Relaxed structures: I4/mmm In(110) on P2/c NiWO4(010)

4 cells of In(110) on 1 of NiWO4(010), with [001] along [001]; the film is strained by +3.6% and −2.6% in the plane and −1.0% along its normal. The learned potential PET-MAD placed the film on the substrate, for up to three pairs of terminations. DFT then relaxed up to 6 Å on each side of the interface, with the rest of the substrate held and the rest of the film rigid, and the same atoms of each slab alone.

The strained slab of I4/mmm In(110) alone (In20), relaxed in r2SCAN+rVV10:
20
Lattice="4.89 0 0 -0.0401 9.1138 0 0 0 22.4" pbc="T T F"
In 3.67 1.245 6.638
In 1.215 3.524 6.638
In 3.65 5.802 6.638
In 1.195 8.081 6.638
In 1.226 1.245 8.992
In 3.661 3.523 8.992
In 1.206 5.802 8.992
In 3.641 8.08 8.992
In 3.672 1.244 11.2
In 1.217 3.522 11.2
In 3.652 5.8 11.2
In 1.197 8.079 11.2
In 1.227 1.238 13.502
In 3.661 3.516 13.502
In 1.206 5.794 13.502
In 3.642 8.073 13.502
In 3.671 1.24 15.835
In 1.216 3.519 15.835
In 3.651 5.797 15.835
In 1.196 8.076 15.835
